Relaxed structures: P63mc MoN(10-10) on Pm-3m LaCd(100)

1 cell of MoN(10-10) on 2 of LaCd(100), with [1-210] along [011]; the film is strained by −2.0% and −3.7% in the plane and +3.4% along its normal. The learned potential PET-MAD placed the film on the substrate, for up to three pairs of terminations. DFT then relaxed up to 6 Å on each side of the interface, with the rest of the substrate held and the rest of the film rigid, and the same atoms of each slab alone.

The interface (6 Cd, 6 La, 24 Mo and 24 N atoms), relaxed in r2SCAN+rVV10:
60
Lattice="3.9053 3.9053 0 -3.9053 3.9053 0 0 0 40.32" pbc="T T F"
Cd -1.948 5.85 7.226
Cd 1.957 5.85 7.226
La 0.003 3.897 9.046
La 0.003 7.803 9.046
Cd -1.945 1.954 11.004
Cd -1.945 5.859 11.004
La -3.879 3.886 12.918
La -0.01 3.924 12.917
Cd -1.865 1.883 14.778
Cd 1.893 2.004 14.79
La 0.156 7.653 16.888
La -0.09 3.993 16.953
N -1.896 3.876 18.654
N -0.017 5.922 18.715
Mo 1.852 1.909 19.475
Mo 0.101 0.166 19.668
Mo 1.867 5.891 19.731
Mo 0.047 4.025 19.835
N -0.007 2.046 20.503
N 2.003 3.921 20.519
N -3 3.083 21.335
N -1.067 5.075 21.32
Mo -1.021 3.04 22.064
Mo 0.978 5.024 22.061
Mo 0.951 1.094 22.272
Mo 2.892 3.059 22.33
N -1.06 1.171 23.08
N 0.873 3.111 23.068
N -1.903 3.949 23.816
N 0.052 5.911 23.869
Mo 0.016 0.127 24.577
Mo 1.915 2.042 24.574
Mo -1.936 2.08 24.871
Mo -0.038 3.994 24.877
N 0.059 1.998 25.648
N 2.002 3.946 25.61
N -3.038 3.159 26.384
N -1.07 5.07 26.383
Mo 0.976 5.051 27.132
Mo -1.036 3.042 27.157
Mo 0.976 1.146 27.448
Mo 2.869 3.043 27.422
N -1.041 1.145 28.194
N 0.873 3.147 28.191
N -1.902 3.962 28.947
N 0.056 5.918 28.931
Mo 1.955 2.077 29.734
Mo -0.001 0.095 29.783
Mo -1.977 2.083 29.942
Mo -0.026 4.05 29.958
N 0.021 2.041 30.688
N 1.973 3.993 30.696
N -2.948 3.057 31.549
N -1.056 5.075 31.534
Mo 0.817 1.111 32.33
Mo -0.936 3.098 32.26
Mo 2.909 3.204 32.339
Mo 0.92 4.956 32.265
N -1.065 1.175 33.084
N 0.994 3.019 33.063

The strained slab of P63mc MoN(10-10) alone (24 Mo and 24 N atoms), relaxed in r2SCAN+rVV10:
48
Lattice="3.9053 3.9053 0 -3.9053 3.9053 0 0 0 28" pbc="T T F"
N -1.97 3.994 6.949
N 0.073 5.856 6.895
Mo -1.816 5.98 7.639
Mo -0.054 7.745 7.643
Mo -1.91 2.101 7.775
Mo -0.074 3.935 7.779
N 0.071 1.951 8.469
N 1.943 3.985 8.506
N -2.974 3.047 9.345
N -1.028 5.002 9.345
Mo -0.974 2.997 10.049
Mo 0.963 4.963 10.072
Mo 0.951 1.063 10.262
Mo 2.919 3.014 10.268
N -1.052 1.131 11.076
N 0.896 3.07 11.072
N -1.88 3.905 11.824
N 0.054 5.877 11.873
Mo 0.033 0.085 12.57
Mo 1.932 1.999 12.566
Mo -1.919 2.038 12.864
Mo -0.022 3.951 12.87
N 0.075 1.956 13.641
N 2.019 3.904 13.602
N -3.021 3.116 14.377
N -1.053 5.027 14.376
Mo -1.019 2.999 15.15
Mo 0.993 5.008 15.125
Mo 0.993 1.104 15.441
Mo 2.886 3.001 15.415
N -1.025 1.103 16.187
N 0.89 3.104 16.184
N -1.886 3.919 16.94
N 0.072 5.875 16.924
Mo 1.972 2.034 17.727
Mo 0.016 0.052 17.776
Mo -1.961 2.04 17.934
Mo -0.009 4.008 17.95
N 0.038 1.999 18.68
N 1.989 3.95 18.689
N -2.932 3.014 19.542
N -1.04 5.032 19.527
Mo 0.834 1.069 20.323
Mo -0.92 3.055 20.253
Mo 2.925 3.161 20.331
Mo 0.937 4.913 20.258
N -1.048 1.133 21.077
N 1.011 2.976 21.056

The interface (6 Cd, 6 La, 24 Mo and 24 N atoms), relaxed in r2SCAN+rVV10:
60
Lattice="3.9053 3.9053 0 -3.9053 3.9053 0 0 0 40.32" pbc="T T F"
Cd -1.948 5.85 7.232
Cd 1.957 5.85 7.232
La 0.003 3.897 9.051
La 0.003 7.803 9.051
Cd -1.945 1.954 11.01
Cd -1.945 5.859 11.01
La -0.013 0.021 12.921
La 0.021 3.887 12.925
Cd -1.884 5.81 14.793
Cd 1.875 5.929 14.782
La -0.148 0.162 16.889
La 0.096 3.823 16.955
N 0.016 1.893 18.714
N 1.902 3.939 18.656
Mo -1.852 5.905 19.473
Mo -1.869 1.924 19.734
Mo -0.104 7.652 19.676
Mo -0.042 3.795 19.835
N -2.001 3.901 20.508
N 0.01 5.769 20.514
N 1.07 2.748 21.312
N 2.994 4.732 21.341
Mo -0.972 2.799 22.053
Mo 1.012 4.776 22.085
Mo -2.885 4.775 22.308
Mo -0.962 6.714 22.295
N -0.881 4.703 23.08
N 1.06 6.662 23.065
N -0.069 1.936 23.842
N 1.924 3.844 23.849
Mo -1.973 5.733 24.59
Mo 0.039 7.742 24.566
Mo 0.04 3.837 24.881
Mo 1.932 5.735 24.856
N -2.007 3.856 25.634
N -0.07 5.85 25.631
N 1.067 2.731 26.407
N 3.028 4.689 26.369
Mo -0.974 2.781 27.138
Mo 1.032 4.771 27.142
Mo -2.928 4.732 27.441
Mo -0.92 6.724 27.436
N -0.908 4.708 28.18
N 1.066 6.647 28.209
N -0.041 1.893 28.939
N 1.882 3.881 28.942
Mo -0.026 7.686 29.749
Mo -1.934 5.796 29.772
Mo -0.011 3.754 29.943
Mo 2.014 5.765 29.961
N -1.997 3.853 30.699
N 0.001 5.757 30.679
N 0.999 2.817 31.549
N 3.011 4.713 31.545
Mo -1.006 2.785 32.282
Mo 1.026 4.833 32.267
Mo -0.941 6.591 32.301
Mo -2.766 4.776 32.357
N -0.89 4.715 33.083
N 0.955 6.766 33.06

The strained slab of P63mc MoN(10-10) alone (24 Mo and 24 N atoms), relaxed in r2SCAN+rVV10:
48
Lattice="3.9053 3.9053 0 -3.9053 3.9053 0 0 0 28" pbc="T T F"
N -0.005 1.868 6.949
N 1.856 3.915 6.91
Mo 1.979 2.024 7.636
Mo 3.746 3.791 7.648
Mo -1.898 1.938 7.782
Mo -0.073 3.762 7.779
N -2.05 3.917 8.496
N -0.012 5.777 8.496
N 0.999 2.811 9.344
N 2.956 4.771 9.357
Mo -0.997 2.867 10.059
Mo 0.957 4.806 10.073
Mo -2.926 4.804 10.28
Mo -0.996 6.754 10.257
N -0.921 4.741 11.087
N 1.027 6.694 11.066
N -0.107 1.973 11.851
N 1.886 3.875 11.853
Mo -2.011 5.768 12.586
Mo 0.001 7.777 12.561
Mo 0.001 3.872 12.877
Mo 1.894 5.77 12.851
N -2.046 3.891 13.63
N -0.109 5.885 13.626
N 1.029 2.766 14.402
N 2.989 4.724 14.364
Mo -1.013 2.816 15.134
Mo 0.993 4.806 15.138
Mo -2.966 4.767 15.437
Mo -0.959 6.759 15.432
N -0.947 4.743 16.176
N 1.027 6.682 16.205
N -0.079 1.928 16.934
N 1.844 3.916 16.938
Mo -0.065 7.721 17.744
Mo -1.973 5.831 17.768
Mo -0.049 3.789 17.939
Mo 1.975 5.8 17.956
N -2.035 3.888 18.694
N -0.037 5.792 18.675
N 0.961 2.851 19.545
N 2.972 4.748 19.541
Mo -1.045 2.82 20.278
Mo 0.987 4.868 20.263
Mo -0.98 6.626 20.297
Mo -2.805 4.811 20.352
N -0.928 4.75 21.079
N 0.916 6.801 21.055

The interface (6 Cd, 6 La, 24 Mo and 24 N atoms), relaxed in r2SCAN+rVV10:
60
Lattice="3.9053 3.9053 0 -3.9053 3.9053 0 0 0 38.4" pbc="T T F"
La 0.001 3.9 6.902
La 0.001 7.806 6.902
Cd -1.951 5.855 8.653
Cd 1.954 5.855 8.653
La -0.001 0.002 10.672
La -0.001 3.907 10.672
Cd 1.724 2.188 12.717
Cd -1.615 1.622 12.775
La -3.437 3.447 14.564
La -0.386 4.305 14.769
Cd -1.363 1.383 15.81
Cd 1.499 2.415 15.793
N -2.715 2.734 17.091
N -0.785 4.707 17.224
Mo -2.87 4.625 17.963
Mo -0.704 6.8 17.954
Mo -0.79 2.859 18.231
Mo 1.063 4.721 18.219
N 1.196 2.729 18.934
N -0.805 0.822 18.982
N -1.881 3.855 19.737
N 0.046 5.836 19.735
Mo 0.145 3.824 20.458
Mo 2.05 5.741 20.491
Mo -1.863 5.743 20.737
Mo -3.761 3.824 20.767
N 0.052 1.933 21.506
N 2.017 3.857 21.508
N -0.761 4.696 22.245
N -2.727 2.761 22.303
Mo -2.755 4.783 23.014
Mo -0.856 6.698 23.01
Mo -0.802 2.831 23.308
Mo 1.096 4.744 23.314
N -0.768 0.792 24.046
N 1.193 2.749 24.085
N -1.904 3.91 24.821
N 0.065 5.821 24.82
Mo -1.795 1.896 25.569
Mo 0.098 3.793 25.594
Mo -1.795 5.802 25.884
Mo 0.098 7.7 25.859
N 0.093 1.896 26.631
N 2.007 3.898 26.628
N -2.715 2.764 27.368
N -0.768 4.713 27.384
Mo -2.772 4.751 28.22
Mo -0.816 6.733 28.171
Mo -0.843 2.833 28.378
Mo 1.108 4.801 28.394
N -0.798 0.838 29.133
N 1.155 2.792 29.125
N -1.814 3.807 29.986
N 0.078 5.825 29.971
Mo 0.198 3.848 30.697
Mo 2.054 5.707 30.702
Mo -3.768 3.955 30.776
Mo -1.954 5.767 30.767
N 0.07 1.926 31.521
N 2.129 3.77 31.5
